Relaxed structures: amorphous SiO2/HfO2 with an oxide layer of 75% U and 25% Ac

Each slab has the added oxide between SiO2 below and HfO2 above. Learned potentials melted, quenched and relaxed it. DFT then relaxed only its middle, for up to 12 steps.

A slab (Ac2Hf24O117Si24U6), relaxed in r2SCAN:
173
Lattice="10.5 0 0 0 10.5 0 0 0 31" pbc="T T F"
O 6.931 1.698 5.456
O 6.355 4.455 5.686
O 7.755 9.486 5.68
O 8.863 3.273 5.805
O 6.727 7.056 5.955
O 9.401 7.14 6.043
Si 7.271 3.165 6.1
Si 6.895 0.259 6.258
O 0.881 2.665 6.293
Si 8.002 7.991 6.342
O 5.298 10.439 6.26
O 4.234 6.1 6.37
Si 5.842 5.8 6.501
O 1.516 6.285 6.509
O 3.029 1.208 6.878
Si 10.006 3.238 6.942
O 3.01 3.944 6.9
Si 10.464 6.344 7.049
Si 2.876 5.554 7.094
Si 2.219 2.569 7.212
O 10.113 4.796 7.388
Si 4.367 0.51 7.463
O 7.133 3.147 7.713
O 7.339 0.576 7.816
O 8.03 8.326 7.927
O 6.109 5.636 8.088
O 9.803 2.257 8.261
O 5.075 1.674 8.366
O 4.183 9.731 8.426
O 10.271 7.116 8.473
Si 6.678 1.872 8.583
O 2.779 5.827 8.694
O 1.797 2.549 8.792
Si 8.895 7.682 9.132
Si 0.43 1.846 9.366
Si 6.261 6.42 9.489
O 5.234 7.666 9.479
O 0.489 0.242 9.556
O 7.838 6.669 9.807
Si 4.791 9.179 9.821
O 7.182 2.151 10.073
Si 2.395 5.284 10.2
O 9.261 8.821 10.192
O 0.84 4.838 10.521
O 6.131 9.758 10.604
O 3.519 4.174 10.696
O 5.801 5.465 10.672
Si 10.475 9.733 10.727
O 0.127 2.413 10.829
O 3.611 9.553 10.863
O 2.642 6.592 11.109
O 1.169 8.756 11.141
O 8.714 4.034 11.348
Si 7.495 2.923 11.468
Si 10.372 3.877 11.463
Si 4.876 4.525 11.549
O 9.956 0.046 12.011
O 5.976 3.371 12.003
Si 1.829 7.608 12.044
Si 6.228 9.453 12.22
O 8 1.839 12.531
O 5.939 7.874 12.547
Si 3.465 9.845 12.464
O 4.347 5.17 12.942
O 7.622 9.826 12.882
O 4.982 10.255 12.927
Si 8.752 0.478 12.989
O 0.369 3.896 12.995
O 0.724 6.951 12.973
O 3.068 8.269 12.968
O 2.356 0.278 13.062
U 4.86 6.954 14.093
O 9.349 0.705 14.454
O 2.371 2.861 14.495
Si 1.006 3.727 14.501
O 6.389 5.682 14.466
O 9.195 5.735 14.58
Ac 4.777 3.307 15.038
U 0.131 6.926 15.038
O 7.624 3.346 15.054
Ac 1.453 0.589 15.2
O 1.293 5.169 15.193
O 9.17 8.449 15.254
O 4.848 8.489 15.251
O 0.001 2.84 15.447
O 1.357 8.292 15.358
O 3.968 5.77 15.491
O 4.067 0.907 15.586
O 7.056 10.311 15.909
Hf 7.694 5.389 16.016
U 8.516 2.09 16.169
O 6.958 7.336 16.502
U 5.284 10.402 16.767
O 6.244 2.029 16.915
O 9.503 0.944 17.145
O 5.979 4.774 17.081
O 9.268 6.475 17.079
U 8.332 8.563 17.098
O 3.629 3.644 17.394
O 8.476 4.031 17.437
O 3.057 7.311 17.554
U 3.869 5.591 17.687
O 3.686 9.878 17.797
O 10.008 9.072 17.869
O 6.474 9.371 18.176
Hf 6.392 3.295 18.695
O 2.412 5.152 19.046
Hf 8.925 5.488 19.01
O 7.809 1.988 19.187
O 4.82 7.132 19.344
O 8.335 7.665 19.335
O 4.809 1.959 19.379
O 1.501 2.182 19.396
O 1.276 7.375 19.411
Hf 3.064 8.481 19.368
O 4.866 4.507 19.597
O 7.358 4.758 19.747
Hf 3.124 3.224 19.77
Hf 10.304 8.623 19.961
O 10.364 4.936 20.123
Hf 6.381 8.492 20.079
O 1.659 9.76 20.127
O 4.538 9.511 20.379
O 9.759 10.424 20.575
Hf 1.084 1.054 20.936
O 6.891 10.207 20.919
Hf 8.278 1.299 20.968
Hf 1.333 5.958 20.957
Hf 5.015 0.848 21.073
Hf 4.646 5.928 21.091
O 3.093 7.263 21.318
O 3.105 1.809 21.422
O 2.952 4.598 21.355
O 10.021 2.216 21.54
O 6.285 7.173 21.513
O 10.301 7.413 21.503
O 6.479 2.183 21.555
O 1.285 0.868 23.166
O 4.788 0.868 23.165
O 8.283 0.862 23.163
O 1.279 6.117 23.163
O 4.786 6.119 23.161
O 8.288 6.112 23.161
O 1.286 3.393 23.354
O 4.785 3.394 23.352
O 8.285 3.388 23.357
O 1.285 8.643 23.355
O 4.785 8.645 23.352
O 8.287 8.639 23.354
Hf 3.035 2.277 23.646
Hf 6.534 2.275 23.648
Hf 10.035 2.274 23.646
Hf 3.033 7.528 23.644
Hf 6.534 7.526 23.642
Hf 10.034 7.523 23.647
Hf 1.285 4.861 24.745
Hf 4.785 4.862 24.742
Hf 8.285 4.86 24.746
Hf 1.285 10.11 24.747
Hf 4.786 10.111 24.746
Hf 8.285 10.108 24.746
O 3.035 0.902 25.117
O 6.535 0.902 25.122
O 10.033 0.9 25.118
O 3.033 6.152 25.113
O 6.534 6.153 25.113
O 10.032 6.15 25.122
O 3.036 3.711 25.172
O 6.532 3.712 25.172
O 10.036 3.709 25.172
O 3.036 8.96 25.173
O 6.534 8.96 25.169
O 10.036 8.959 25.174

A slab (Ac2Hf24O117Si24U6), relaxed in r2SCAN:
173
Lattice="10.5 0 0 0 10.5 0 0 0 31" pbc="T T F"
O 0.493 5.216 5.458
O 2.573 7.153 5.646
O 10.473 7.84 5.901
O 10.097 2.412 6.062
Si 1.056 6.641 6.084
O 5.292 7.533 6.166
O 3.752 9.564 6.198
O 7.954 8.522 6.311
Si 0.107 3.94 6.45
O 7.368 5.939 6.526
Si 3.743 7.962 6.498
O 5.491 1.182 6.665
Si 6.806 7.455 6.782
O 10.063 10.273 6.788
O 2.925 1.389 6.937
Si 9.496 8.738 6.854
Si 4.159 0.345 7.09
O 8.011 1.134 7.198
Si 9.605 1.288 7.17
O 1.523 3.655 7.154
O 6.892 3.44 7.319
O 9.396 4.462 7.388
Si 6.64 1.864 7.596
Si 7.82 4.749 7.551
O 1.114 6.364 7.676
Si 2.595 2.684 7.828
O 3.906 3.559 8.147
O 3.295 7.754 8.063
O 6.683 7.696 8.393
O 9.544 8.254 8.415
O 5.128 5.672 8.615
O 4.412 10.347 8.627
O 10.08 1.79 8.664
Si 2.109 6.927 8.808
O 7.615 5.301 9.07
O 6.284 1.548 9.161
O 2.072 2.208 9.264
Si 4.027 4.717 9.268
Si 6.416 6.373 9.278
O 2.699 5.612 9.541
Si 0.582 2.141 9.847
O 1.286 7.889 9.795
Si 5.22 0.553 9.895
Si 10.197 8.224 9.879
O 4.484 4.055 10.638
O 9.377 7.055 10.623
O 10.074 9.599 10.749
O 6.205 6.543 10.839
O 5.973 9.906 10.757
O 4.322 1.446 10.894
O 0.143 2.531 11.248
Si 4.23 2.86 11.738
Si 9.565 6.663 12.193
Si 9.628 9.603 12.342
Si 6.457 9.657 12.298
O 0.028 5.456 12.416
Si 6.49 6.614 12.409
O 8.049 9.937 12.404
O 2.855 3.065 12.498
O 5.528 3.008 12.727
O 8.057 6.324 12.794
O 6.157 8.13 12.777
O 9.923 8.098 12.915
O 10.488 0.189 13.163
O 5.571 0.014 13.316
O 5.667 5.59 13.338
Ac 0.807 3.565 13.512
Si 5.881 4.045 13.91
O 7.421 3.984 14.434
O 2.088 7.695 14.631
Si 10.264 0.646 14.738
O 9.38 2.02 14.704
O 3.801 1.018 14.944
O 5.046 3.757 15.252
O 0.166 5.709 15.274
U 4.9 10.174 15.298
O 1.179 1.107 15.397
O 9.569 9.88 15.454
Ac 8.276 6.174 15.579
O 5.983 8.778 15.566
O 6.677 1.108 15.656
U 7.739 2.557 16.212
U 1.575 6.957 16.177
O 3.148 5.444 16.323
O 8.735 4.004 16.765
O 6.236 5.616 16.931
O 3.288 8.178 17.004
O 9.242 7.841 17.085
O 3.748 0.151 17.308
U 4.688 4.506 17.255
O 8.995 1.137 17.391
U 2.196 1.221 17.374
O 3.505 2.967 17.495
U 9.121 9.711 17.549
O 6.311 2.985 17.813
O 0.951 2.522 17.905
O 1.071 6.371 17.902
O 0.817 9.982 17.913
O 7.184 9.72 17.957
Si 3.726 7.929 18.516
O 4.546 6.559 18.747
O 2.381 8.013 19.546
O 4.607 8.912 19.482
O 2.344 1.059 19.599
O 7.603 1.125 19.744
O 4.979 4.37 19.736
O 7.509 4.601 19.747
O 5.096 1.121 19.835
O 2.247 4.575 19.765
O 10.275 4.565 19.83
O 10.21 8.186 19.791
O 10.339 1.041 19.933
O 7.234 7.963 19.85
Hf 6.402 9.949 19.94
Hf 6.378 2.792 20.016
Hf 1.043 6.249 20.032
Hf 1.019 2.882 20.078
Hf 6.323 6.179 20.055
Hf 0.993 9.836 20.104
Hf 3.734 1.086 21.283
Hf 8.91 1.094 21.341
Hf 3.635 4.558 21.267
Hf 8.896 4.575 21.311
Hf 8.828 8.034 21.32
Hf 3.686 8.162 21.361
O 2.535 2.779 21.476
O 2.535 6.399 21.479
O 2.516 9.819 21.482
O 7.801 9.825 21.461
O 7.784 2.841 21.551
O 7.763 6.277 21.602
O 5.064 6.396 21.64
O 10.305 6.362 21.712
O 5.064 2.834 21.755
O 10.319 2.845 21.761
O 5.094 9.787 21.767
O 10.311 9.799 21.792
O 3.923 1.085 23.425
O 9.173 1.083 23.421
O 3.923 4.589 23.428
O 9.174 4.584 23.417
O 3.922 8.085 23.428
O 9.172 8.083 23.418
O 1.203 1.082 23.625
O 6.452 1.081 23.612
O 1.204 4.581 23.622
O 6.453 4.582 23.613
O 1.203 8.084 23.623
O 6.449 8.08 23.619
Hf 0.09 2.831 23.907
Hf 5.338 2.831 23.903
Hf 0.09 6.332 23.903
Hf 5.335 6.329 23.911
Hf 0.089 9.831 23.906
Hf 5.338 9.832 23.905
Hf 2.677 1.082 25.013
Hf 7.923 1.079 25.003
Hf 2.675 4.581 25.014
Hf 7.926 4.579 25.002
Hf 2.675 8.082 25.015
Hf 7.926 8.078 25.004
O 1.53 2.832 25.439
O 3.973 2.835 25.38
O 6.779 2.829 25.426
O 9.221 2.834 25.377
O 1.53 6.332 25.434
O 3.972 6.332 25.389
O 6.78 6.327 25.432
O 9.222 6.329 25.375
O 1.531 9.832 25.438
O 3.974 9.834 25.384
O 6.781 9.833 25.427
O 9.222 9.828 25.378

A slab (Ac2Hf24O117Si24U6), relaxed in r2SCAN:
173
Lattice="10.5 0 0 0 10.5 0 0 0 30" pbc="T T F"
O 1.396 0.926 5.082
O 4.021 1.155 5.124
O 2.792 8.955 5.129
O 6.609 2.054 5.278
O 0.823 3.657 5.388
Si 2.76 0.124 5.543
O 9.337 1.757 5.53
O 4.261 6.503 5.579
O 4.731 3.863 5.653
Si 0.438 2.083 5.772
Si 5.057 2.26 5.81
O 1.676 6.366 5.977
Si 2.963 7.455 5.96
O 9.622 5.495 6.189
Si 7.914 2.068 6.283
Si 0.707 5.04 6.326
Si 5.08 5.308 6.378
O 6.716 5.609 6.39
O 8.079 3.522 6.987
Si 8.201 5.135 6.959
O 2.84 0.066 7.162
O 0.707 1.94 7.354
O 5.08 1.998 7.423
O 3.342 8.028 7.437
O 7.493 1.018 7.473
O 5.368 9.921 7.737
O 1.086 4.467 7.838
O 4.499 5.243 7.907
Si 3.788 9.513 7.93
Si 6.01 0.874 8.152
O 8.447 5.785 8.416
Si 0.792 3.009 8.557
O 9.795 2.942 9.186
Si 4.168 5.619 9.467
O 3.488 9.609 9.501
O 1.845 2.392 9.627
Si 9.166 6.543 9.639
O 9.351 8.177 9.638
O 6.044 1.032 9.765
O 4.524 7.18 9.792
O 9.003 0.349 9.899
O 0.174 6.038 9.864
O 2.659 5.408 10.127
Si 9.319 1.931 10.363
O 5.053 4.633 10.44
Si 3.607 8.363 10.503
Si 8.776 9.373 10.619
O 8.181 5.987 10.845
Si 1.461 6.331 10.794
O 2.097 7.817 10.76
O 7.908 2.502 10.895
O 7.355 8.573 11.009
Si 6.604 1.575 11.211
Si 1.682 2.044 11.239
O 0.046 2.107 11.436
O 2.042 0.549 11.849
O 2.612 3.195 11.903
O 4.297 8.849 11.868
O 5.493 2.439 11.997
O 9.427 9.711 12.075
O 7.099 0.404 12.223
U 6.989 6.861 12.2
O 0.96 6.117 12.323
U 4.438 4.202 12.39
O 4.775 6.393 12.449
Si 8.487 0.13 13.096
O 8.963 7.034 13.175
Si 1.951 0.344 13.501
O 9.035 1.549 13.549
O 6.66 5.149 13.537
Si 10.31 6.068 13.505
O 9.864 4.547 13.635
O 6.439 8.015 13.595
U 4.202 8.194 13.872
O 1.532 1.808 13.975
O 3.337 10.145 13.997
O 4.006 4.038 14.116
O 2.897 6.906 14.283
O 0.869 9.853 14.318
Hf 10.38 2.795 14.418
O 8.225 9.719 14.381
O 0.155 6.787 14.931
Si 6.606 5.199 15.244
Hf 8.888 8.011 15.19
O 7.717 6.358 15.696
O 4.984 8.608 15.652
O 1.217 3.72 15.845
O 6.867 3.745 15.827
O 5.276 5.958 15.854
Si 1.038 9.674 15.961
O 9.66 2.077 16.125
O 4.443 1.077 16.194
O 2.243 8.641 16.331
Ac 7.009 1.487 16.547
O 10.113 9.122 16.52
Ac 2.27 5.963 16.585
O 1.556 0.534 16.7
O 7.715 8.661 16.687
Hf 6.225 7.345 17.247
U 3.893 10.042 17.17
Hf 0.799 2.421 17.301
O 5.694 10.009 17.675
O 4.381 7.707 18.053
O 0.706 4.516 18.324
Hf 8.796 9.178 18.388
O 3.668 4.945 18.507
O 6.611 5.75 18.543
O 7.889 0.431 18.63
O 9.85 2.217 18.739
O 5.656 2.207 18.798
O 9.843 7.291 18.762
O 2.136 2.12 18.943
O 2.027 7.361 19.004
O 7.176 8.134 18.988
O 3.515 9.942 19.239
Hf 5.468 4.197 19.316
O 0.028 9.789 19.46
Hf 9.533 4.13 19.56
Hf 2.24 4.147 19.766
O 7.621 3.382 19.892
U 3.589 7.689 20.084
Hf 7.157 1.437 20.255
Hf 0.206 1.255 20.4
Hf 3.698 1.294 20.375
O 3.944 3.296 20.477
Hf 7.183 6.822 20.49
U 0.205 7.806 20.489
O 0.426 3.362 20.655
O 5.268 8.099 20.74
O 8.892 5.637 20.819
O 5.614 5.488 20.913
O 1.951 5.711 20.948
O 8.832 8.273 20.918
O 5.475 0.565 20.974
O 8.895 0.713 21.041
O 1.965 0.607 21.075
O 1.927 8.478 21.204
O 0.163 1.673 22.637
O 3.673 1.673 22.639
O 7.162 1.673 22.64
O 0.167 6.924 22.637
O 3.671 6.922 22.638
O 7.165 6.924 22.638
O 0.167 4.393 22.826
O 3.669 4.392 22.828
O 7.171 4.393 22.83
O 0.163 9.644 22.84
O 3.667 9.643 22.837
O 7.161 9.642 22.839
Hf 1.915 0.255 23.121
Hf 5.415 0.26 23.126
Hf 8.911 0.256 23.123
Hf 1.919 5.507 23.115
Hf 5.42 5.51 23.115
Hf 8.919 5.508 23.116
Hf 0.165 2.92 24.22
Hf 3.667 2.921 24.222
Hf 7.167 2.922 24.224
Hf 0.164 8.167 24.226
Hf 3.665 8.168 24.226
Hf 7.162 8.167 24.227
O 1.915 1.621 24.593
O 5.416 1.625 24.603
O 8.912 1.622 24.596
O 1.916 4.063 24.64
O 5.418 4.068 24.641
O 8.92 4.066 24.646
O 1.915 6.868 24.593
O 5.416 6.87 24.597
O 8.915 6.87 24.595
O 1.915 9.311 24.649
O 5.412 9.315 24.655
O 8.911 9.312 24.651

A slab (Ac2Hf24O117Si24U6), relaxed in r2SCAN:
173
Lattice="10.5 0 0 0 10.5 0 0 0 30" pbc="T T F"
O 1.267 0.123 5.059
O 2.345 2.781 5.231
O 0.49 7.967 5.163
O 6.557 0.323 5.253
O 9.202 10.196 5.3
O 3.813 0.568 5.371
O 9.549 5.747 5.551
Si 0.176 9.542 5.631
Si 2.338 1.19 5.688
O 1.743 5.409 5.716
O 5.148 8.707 5.66
O 7.135 4.186 5.877
O 4.388 4.452 5.944
Si 0.481 6.482 5.949
Si 5.132 10.328 5.916
O 7.004 6.656 5.972
Si 2.765 4.144 6.086
Si 7.849 10.387 6.184
Si 8.097 5.47 6.252
Si 6.256 7.944 6.591
Si 5.749 4.013 6.767
O 7.51 8.94 6.855
O 0.181 9.492 7.245
O 1.971 1.234 7.272
O 5.652 2.505 7.321
O 7.8 0.941 7.446
O 5.297 0.058 7.542
O 0.517 6.892 7.523
O 2.685 3.723 7.656
O 8.501 5.274 7.828
O 5.387 7.601 7.922
Si 6.307 1.23 8.093
O 5.978 4.854 8.158
Si 0.326 8.301 8.313
Si 2.272 2.344 8.402
Si 7.381 4.95 8.948
O 1.594 8.716 9.198
O 9.525 8.211 9.266
O 3.51 2.026 9.392
O 1.019 2.624 9.408
Si 5.952 7.441 9.506
O 5.999 1.189 9.674
O 7.944 3.615 9.652
O 3.764 9.999 9.835
O 6.966 6.181 9.881
O 7.021 8.582 10.001
Si 4.442 0.942 10.141
Si 2.298 9.533 10.383
O 4.66 7.336 10.454
Si 8.556 8.327 10.557
O 1.508 0.364 10.949
O 9.331 1.646 11.041
Si 8.529 3.097 11.067
U 0.782 2.301 11.447
O 9.914 3.905 11.508
O 8.857 9.605 11.503
O 8.955 7.058 11.57
O 2.488 8.465 11.576
O 4.387 1.112 11.738
Si 3.856 7.616 11.838
O 7.314 3.117 12.069
O 2.108 3.758 12.193
O 3.396 6.165 12.383
O 4.737 8.646 12.753
Si 2.336 5.159 13.064
O 7.035 0.163 13.203
O 0.878 5.85 13.256
U 4.752 0.117 13.528
O 0.504 1.685 13.52
U 8.796 10.123 13.527
U 9.503 6.806 13.574
O 10.335 9.032 13.64
O 5.723 4.686 13.792
O 8.01 8.148 13.886
O 5.278 1.86 14.101
U 6.918 3.417 14.14
O 8.566 4.959 14.126
O 2.76 0.582 14.26
O 8.371 2.276 14.519
O 2.912 4.764 14.526
Si 1.491 1.342 14.82
O 3.676 7.434 15.033
O 5.095 9.972 15.322
O 9.847 6.754 15.456
O 1.781 2.777 15.621
O 8.69 10.135 15.75
O 0.619 0.522 15.92
Si 2.99 3.875 15.866
O 4.49 3.304 16.079
Ac 9.734 4.076 16.121
O 7.093 3.644 16.521
Si 9.73 0.41 16.745
O 5.6 5.612 16.679
U 4.162 7.046 16.733
Si 5.612 3.998 17.06
O 2.695 4.835 17.159
O 9.266 1.865 17.334
O 5.771 8.388 17.285
Hf 4.942 10.344 17.311
O 3.397 1.086 17.451
O 3.098 8.583 17.497
O 6.409 1.026 17.705
Ac 8.182 7.963 17.668
O 9.185 5.492 17.92
O 9.598 10.057 18.137
O 5.08 3.828 18.594
Hf 8.005 1.049 18.93
O 4.184 6.567 18.914
O 1.744 2.977 19.168
O 6.963 6.43 19.206
Hf 2.799 1.131 19.287
O 1.743 6.452 19.295
O 1.631 9.906 19.324
O 7.466 2.977 19.379
Hf 2.982 4.75 19.354
Hf 8.108 4.832 19.426
O 7.308 9.707 19.357
O 4.313 10.009 19.359
Hf 2.949 8.261 19.569
O 9.777 8.058 20.183
O 9.675 1.24 20.335
O 4.142 1.937 20.435
Hf 5.712 3.039 20.621
O 9.747 4.685 20.562
Hf 0.151 9.875 20.614
Hf 0.449 2.881 20.748
Hf 0.372 6.478 20.738
Hf 5.594 6.477 20.692
Hf 5.863 9.745 20.727
O 4.374 4.766 20.82
O 4.383 8.124 20.952
O 6.735 1.155 21.07
O 1.699 4.64 21.149
O 1.568 1.19 21.193
O 6.919 4.771 21.202
O 1.607 8.198 21.218
O 6.873 8.095 21.291
O 0.473 2.931 22.824
O 5.719 2.937 22.83
O 0.464 6.435 22.828
O 5.716 6.431 22.815
O 0.466 9.926 22.83
O 5.719 9.927 22.823
O 2.997 2.929 23.023
O 8.245 2.933 23.018
O 2.99 6.431 23.017
O 8.243 6.434 23.027
O 2.994 9.929 23.018
O 8.244 9.934 23.031
Hf 1.881 1.179 23.309
Hf 7.132 1.183 23.314
Hf 1.88 4.68 23.307
Hf 7.129 4.684 23.308
Hf 1.876 8.181 23.312
Hf 7.131 8.182 23.308
Hf 4.465 2.931 24.413
Hf 9.716 2.933 24.407
Hf 4.467 6.43 24.4
Hf 9.714 6.432 24.415
Hf 4.465 9.928 24.405
Hf 9.717 9.932 24.417
O 0.51 1.182 24.78
O 3.319 1.179 24.836
O 5.758 1.18 24.781
O 8.57 1.189 24.842
O 0.509 4.684 24.78
O 3.318 4.682 24.834
O 5.759 4.687 24.78
O 8.567 4.681 24.837
O 0.508 8.183 24.79
O 3.318 8.18 24.832
O 5.758 8.177 24.776
O 8.566 8.183 24.842

A slab (Ac2Hf24O117Si24U6), relaxed in r2SCAN:
173
Lattice="10.5 0 0 0 10.5 0 0 0 31" pbc="T T F"
O 7.506 3.908 5.399
O 5.923 6.235 5.588
O 10.264 2.8 5.676
Si 8.931 3.667 6.185
O 4.933 3.802 6.232
Si 6.281 4.722 6.16
O 3.517 6.931 6.217
O 5.306 8.948 6.23
O 1.143 0.468 6.306
O 2.437 2.69 6.312
O 4.754 1.205 6.524
O 9.44 5.187 6.495
Si 5.055 7.336 6.454
Si 0.943 2.064 6.591
O 1.452 8.335 6.712
Si 3.985 2.627 6.861
O 1.377 5.684 7.037
Si 2.263 7.018 7.22
Si 4.836 10.209 7.189
Si 1.723 9.815 7.291
O 8.547 2.899 7.567
O 6.855 5.044 7.649
O 3.308 9.922 7.616
Si 10.419 5.594 7.716
O 5.298 7.05 8.041
O 0.447 2.175 8.161
O 3.798 2.827 8.465
O 10.167 6.987 8.492
O 5.816 10.239 8.495
Si 6.586 6.3 8.633
Si 9.658 3 8.746
O 7.691 7.498 8.698
O 1.031 9.946 8.713
O 2.628 7.058 8.801
O 10.247 4.505 8.898
Si 9.054 7.441 9.598
Si 5.7 0.382 9.979
O 9.314 2.285 10.107
Si 3.897 2.641 10.052
O 6.184 5.881 10.12
O 9.567 8.876 10.112
Si 0.597 9.444 10.195
O 4.212 1.047 10.292
O 6.779 1.554 10.264
Si 2.47 6.982 10.404
O 5.17 3.465 10.642
O 1.59 8.277 10.783
O 8.83 6.439 10.863
O 2.612 3.087 10.957
O 1.803 5.62 10.955
O 5.961 9.698 11.006
O 3.942 6.987 11.127
O 0.588 0.115 11.28
Si 6.413 2.682 11.408
Si 5.383 6.37 11.435
Si 9.369 2.837 11.616
O 7.841 3.543 11.679
O 0.124 3.844 11.718
Si 1.704 4.23 11.796
O 6.318 7.552 12.169
O 5.792 5.224 12.485
Si 6.091 9.172 12.509
O 9.495 1.656 12.672
O 5.879 2.044 12.749
U 7.966 5.817 12.747
Si 0.231 0.567 12.812
O 2.27 4.242 13.31
O 4.732 9.423 13.322
O 7.403 9.665 13.298
O 1.533 1.194 13.447
O 8.867 7.526 13.489
Ac 3.683 2.079 13.611
O 9.046 4.731 13.699
O 10.043 9.87 13.675
Si 8.716 9.051 14.035
O 6.861 6.104 14.63
O 2.199 8.543 14.706
U 3.9 8.69 15.223
O 3.967 6.519 15.309
O 3.497 0.456 15.495
O 8.465 9.036 15.641
O 4.792 4.117 15.662
O 5.626 8.416 15.779
Ac 2.145 5.071 15.944
O 10.162 5.649 15.949
U 5.794 5.728 16.181
O 7.675 4.358 16.526
O 8.046 1.449 17.017
O 2.012 2.559 17.088
O 7.574 6.915 17.143
Si 8.346 8.383 17.101
O 4.974 1.714 17.42
U 3.089 0.884 17.451
O 9.827 7.797 17.546
U 9.242 5.427 17.568
O 1.309 10.343 17.561
U 6.879 2.572 17.738
O 2.202 7.516 17.652
O 4.032 9.565 17.653
O 4.912 6.491 17.942
O 0.53 4.618 18.073
O 3.258 4.461 18.246
O 5.813 4.056 18.261
O 7.818 9.354 18.257
Hf 0.857 8.73 18.528
Hf 3.834 7.942 18.807
O 8.432 3.88 18.872
Hf 1.832 3.427 19.072
O 2.635 1.503 19.511
O 6.811 1.2 19.739
Hf 4.561 4.911 19.743
O 9.671 1.016 19.876
O 9.261 6.123 19.855
O 3.153 6.343 20.003
Hf 8.257 10.178 20.026
O 6.292 6.161 20.113
O 2.232 8.718 20.054
O 10.028 8.848 20.142
Hf 7.776 4.8 20.587
O 3.272 3.689 20.734
O 4.707 8.474 20.701
O 5.96 3.746 20.829
O 0.822 3.202 20.86
O 7.804 8.619 21.322
Hf 9.612 7.378 21.408
Hf 2.754 1.949 21.549
Hf 9.918 1.996 21.54
Hf 6.457 1.985 21.572
Hf 2.823 7.452 21.575
Hf 6.163 7.472 21.594
O 8.284 3.25 21.693
O 4.573 1.18 22.017
O 0.983 6.687 21.959
O 8.069 0.737 22.055
O 1.098 0.908 22.143
O 8.015 6.156 22.121
O 4.502 6.29 22.16
O 2.796 2.17 23.741
O 6.297 2.174 23.741
O 9.797 2.169 23.742
O 2.795 7.417 23.725
O 6.292 7.421 23.724
O 9.799 7.418 23.728
O 2.796 4.888 23.925
O 6.297 4.893 23.927
O 9.8 4.888 23.923
O 2.795 10.143 23.932
O 6.297 10.146 23.935
O 9.795 10.142 23.932
Hf 1.046 0.757 24.223
Hf 4.546 0.757 24.223
Hf 8.047 0.758 24.225
Hf 1.048 6.005 24.206
Hf 4.546 6.004 24.206
Hf 8.049 6.004 24.204
Hf 2.796 3.42 25.323
Hf 6.298 3.422 25.322
Hf 9.799 3.422 25.322
Hf 2.795 8.663 25.314
Hf 6.295 8.664 25.314
Hf 9.796 8.666 25.315
O 1.049 2.123 25.699
O 4.547 2.122 25.698
O 8.047 2.125 25.7
O 1.046 4.567 25.741
O 4.545 4.565 25.739
O 8.05 4.567 25.737
O 1.049 7.368 25.683
O 4.544 7.367 25.682
O 8.044 7.37 25.678
O 1.044 9.81 25.745
O 4.544 9.808 25.743
O 8.047 9.81 25.747
